Relaxed structures from a DFT study of ZrCl4 adsorbed on amorphous SiO2 with 4.1 F per nm²

They can include metastable forms and reference structures, such as a clean host or a free molecule. Learned potentials proposed many of the starting structures, and made any amorphous part.

A slab (Cl4F6H6O54Si29Zr), relaxed in r2SCAN+rVV10 with the first 34 atoms held:
100
Lattice="12.0481 0 0 -0.1842 12.0409 0 0 0 31" pbc="T T F"
H 6.495 8.504 5
H 1.397 2.37 5.221
H 5.891 4.253 5.189
H 11.44 11.547 5.236
O 0.269 11.591 5.618
O 0.771 2.226 5.933
O 8.161 3.645 6.092
H 10.633 4.226 6.212
Si 6.606 3.958 6.436
Si 6.571 8.685 6.449
Si 0.771 0.764 6.654
O 7.192 10.182 6.744
H 2.94 4.14 6.884
Si 9.444 3.98 7.027
O 5.941 2.668 7.147
O 7.549 7.546 7.092
O 5.076 8.57 7.086
O 2.237 0.405 7.21
O 6.488 5.182 7.481
O 9.145 0.083 7.704
O 11.695 0.874 7.784
O 9.067 5.368 7.81
O 3.884 10.753 7.875
O 9.703 2.679 7.951
Si 7.654 6.183 7.968
Si 7.948 10.878 8
Si 3.326 0.06 8.346
Si 10.2 1.178 8.301
Si 4.285 9.267 8.312
O 8.806 9.659 8.647
O 2.967 8.441 8.835
O 6.863 11.426 9.101
O 5.329 9.28 9.562
O 2.308 11.819 9.685
Si 3.017 4.299 8.331
O 3.013 5.894 8.477
O 4.471 1.164 8.659
Si 5.36 2.515 8.661
O 4.387 3.749 8.988
O 1.809 3.592 9.149
O 7.306 6.451 9.52
Si 2.845 7.027 9.584
O 6.542 2.619 9.779
O 10.353 1.096 9.9
Si 9.176 9.478 10.225
O 1.403 6.798 10.295
O 11.741 3.283 10.545
O 10.657 10.009 10.506
O 4.12 7.048 10.598
O 9.059 3.189 10.732
Si 1.309 3.317 10.668
O 9 7.96 10.74
Si 7.102 11.502 10.708
Si 10.466 2.369 10.904
Si 4.967 8.407 10.929
O 7.974 0.871 11.045
Si 7.629 2.445 10.963
Si 7.654 7.084 10.955
Si 1.99 0.291 11.129
O 8.137 10.345 11.1
O 1.959 1.923 11.212
O 0.301 11.822 11.328
O 6.403 7.954 11.522
O 1.705 4.579 11.636
O 5.843 11.39 11.725
Si 1.181 6.118 11.758
Si 11.414 10.609 11.8
O 4.011 9.279 11.891
O 7.968 5.927 12.038
O 0.249 9.368 12.341
O 2.714 11.608 12.257
O 10.72 1.836 12.397
O 11.711 6.104 12.365
O 7.145 2.821 12.463
O 1.925 7.189 12.741
O 10.368 11.256 12.875
Si 3.35 10.294 12.971
Cl 4.655 4.656 13.332
Si 1.139 8.486 13.372
Si 5.884 11.424 13.369
Si 10.277 0.712 13.457
F 9.237 4.224 13.534
Si 8.571 5.648 13.486
Si 7.4 1.932 13.806
F 7.105 10.558 13.847
O 6.191 0.879 13.929
O 8.753 1.05 13.853
Si 11.3 6.499 13.902
O 9.694 6.707 13.935
O 2.279 9.498 13.898
O 4.52 10.818 13.939
O 0.047 7.828 14.388
F 7.4 5.663 14.553
F 11.162 0.866 14.744
F 11.665 5.307 14.855
F 7.344 2.899 15.036
Cl 5.546 8.051 15.062
Zr 4.858 5.842 15.346
Cl 2.642 6.09 16.005
Cl 5.823 4.773 17.172

A slab (Cl4F6H6O54Si29Zr), relaxed in r2SCAN+rVV10 with the first 34 atoms held:
100
Lattice="12.0481 0 0 -0.1842 12.0409 0 0 0 31" pbc="T T F"
H 6.495 8.504 5
H 1.397 2.37 5.221
H 5.891 4.253 5.189
H 11.44 11.547 5.236
O 0.269 11.591 5.618
O 0.771 2.226 5.933
O 8.161 3.645 6.092
H 10.633 4.226 6.212
Si 6.606 3.958 6.436
Si 6.571 8.685 6.449
Si 0.771 0.764 6.654
O 7.192 10.182 6.744
H 2.94 4.14 6.884
Si 9.444 3.98 7.027
O 5.941 2.668 7.147
O 7.549 7.546 7.092
O 5.076 8.57 7.086
O 2.237 0.405 7.21
O 6.488 5.182 7.481
O 9.145 0.083 7.704
O 11.695 0.874 7.784
O 9.067 5.368 7.81
O 3.884 10.753 7.875
O 9.703 2.679 7.951
Si 7.654 6.183 7.968
Si 7.948 10.878 8
Si 3.326 0.06 8.346
Si 10.2 1.178 8.301
Si 4.285 9.267 8.312
O 8.806 9.659 8.647
O 2.967 8.441 8.835
O 6.863 11.426 9.101
O 5.329 9.28 9.562
O 2.308 11.819 9.685
Si 3.014 4.298 8.33
O 3.014 5.893 8.47
O 4.472 1.163 8.659
Si 5.36 2.515 8.661
O 4.382 3.746 8.989
O 1.801 3.597 9.147
O 7.305 6.456 9.519
Si 2.847 7.025 9.577
O 6.54 2.624 9.781
O 10.352 1.095 9.901
Si 9.18 9.477 10.223
O 1.397 6.804 10.277
O 10.662 10.014 10.493
O 11.739 3.275 10.556
O 4.122 7.041 10.591
O 9.057 3.185 10.745
Si 1.307 3.316 10.667
O 9.002 7.961 10.74
Si 7.104 11.497 10.709
Si 10.463 2.362 10.914
Si 4.968 8.401 10.924
O 7.97 0.869 11.04
Si 7.625 2.444 10.967
Si 7.657 7.081 10.958
Si 2 0.294 11.132
O 8.145 10.347 11.1
O 1.972 1.927 11.204
O 0.311 11.826 11.336
O 6.402 7.955 11.523
O 1.697 4.588 11.628
Si 1.165 6.126 11.736
O 5.853 11.376 11.736
Si 11.42 10.607 11.789
O 4.003 9.271 11.881
O 7.965 5.923 12.034
O 11.696 6.117 12.338
O 0.259 9.363 12.315
O 2.733 11.615 12.259
O 10.717 1.824 12.406
O 7.129 2.805 12.467
O 1.919 7.18 12.73
O 10.372 11.242 12.868
Si 3.353 10.287 12.965
Cl 4.625 4.623 13.242
Si 1.138 8.483 13.356
Si 5.89 11.403 13.379
Si 10.266 0.692 13.455
Si 8.532 5.682 13.512
F 9.199 4.254 13.572
O 8.736 1.02 13.835
Si 7.393 1.918 13.809
O 6.18 0.863 13.94
Si 11.279 6.516 13.873
O 9.684 6.741 13.91
O 2.275 9.494 13.888
F 7.107 10.536 13.867
O 4.534 10.77 13.944
O 0.042 7.833 14.37
Cl 1.667 2.71 14.589
F 7.381 5.766 14.564
F 11.125 0.834 14.761
F 11.65 5.321 14.825
F 7.357 2.88 15.041
Zr 3.404 4.143 15.166
Cl 2.598 6.141 16.044
Cl 4.7 3.092 16.772

A slab (Cl4F6H6O54Si29Zr), relaxed in r2SCAN+rVV10 with the first 34 atoms held:
100
Lattice="12.0481 0 0 -0.1842 12.0409 0 0 0 31" pbc="T T F"
H 6.495 8.504 5
H 1.397 2.37 5.221
H 5.891 4.253 5.189
H 11.44 11.547 5.236
O 0.269 11.591 5.618
O 0.771 2.226 5.933
O 8.161 3.645 6.092
H 10.633 4.226 6.212
Si 6.606 3.958 6.436
Si 6.571 8.685 6.449
Si 0.771 0.764 6.654
O 7.192 10.182 6.744
H 2.94 4.14 6.884
Si 9.444 3.98 7.027
O 5.941 2.668 7.147
O 7.549 7.546 7.092
O 5.076 8.57 7.086
O 2.237 0.405 7.21
O 6.488 5.182 7.481
O 9.145 0.083 7.704
O 11.695 0.874 7.784
O 9.067 5.368 7.81
O 3.884 10.753 7.875
O 9.703 2.679 7.951
Si 7.654 6.183 7.968
Si 7.948 10.878 8
Si 3.326 0.06 8.346
Si 10.2 1.178 8.301
Si 4.285 9.267 8.312
O 8.806 9.659 8.647
O 2.967 8.441 8.835
O 6.863 11.426 9.101
O 5.329 9.28 9.562
O 2.308 11.819 9.685
Si 3.002 4.294 8.329
O 2.987 5.887 8.481
O 4.472 1.162 8.658
Si 5.355 2.517 8.66
O 4.373 3.746 8.987
O 1.787 3.576 9.129
O 7.316 6.456 9.521
Si 2.841 7.028 9.583
O 6.534 2.624 9.781
O 10.354 1.107 9.903
Si 9.186 9.483 10.222
O 1.398 6.821 10.3
O 10.666 10.027 10.495
O 11.742 3.289 10.579
O 4.128 7.036 10.584
O 9.044 3.19 10.749
Si 1.315 3.315 10.662
O 9.011 7.968 10.739
Si 7.103 11.498 10.709
Si 10.457 2.379 10.909
Si 4.972 8.396 10.922
Si 7.611 2.448 10.973
Si 7.67 7.082 10.96
Si 2.007 0.291 11.136
O 7.962 0.873 11.052
O 8.153 10.356 11.099
O 1.976 1.921 11.185
O 0.319 11.821 11.363
O 6.409 7.95 11.519
O 1.746 4.589 11.598
O 5.851 11.361 11.73
Si 1.194 6.116 11.754
Si 11.419 10.605 11.8
O 4.001 9.259 11.878
O 8.001 5.93 12.034
O 0.233 9.351 12.34
O 2.749 11.611 12.254
O 10.696 1.83 12.403
O 11.732 6.073 12.375
O 7.098 2.813 12.469
O 1.934 7.184 12.743
O 10.357 11.247 12.873
Si 3.358 10.28 12.963
Si 10.224 0.696 13.426
Si 1.139 8.478 13.367
Si 5.894 11.387 13.375
F 9.202 4.217 13.546
Si 8.554 5.655 13.512
Si 7.356 1.929 13.818
O 6.172 0.846 13.929
O 8.721 1.047 13.857
Si 11.316 6.481 13.908
O 9.719 6.685 13.945
O 2.269 9.503 13.884
F 7.125 10.534 13.853
O 4.545 10.742 13.942
Cl 1.501 2.619 14.305
O 0.064 7.812 14.392
F 7.382 5.731 14.538
F 11.119 0.831 14.745
F 11.718 5.304 14.874
F 7.278 2.886 15.047
Zr 0.332 2.331 16.333
Cl 10.16 3.034 16.61
Cl 0.775 0.245 17.274
Cl 1.49 3.774 17.731
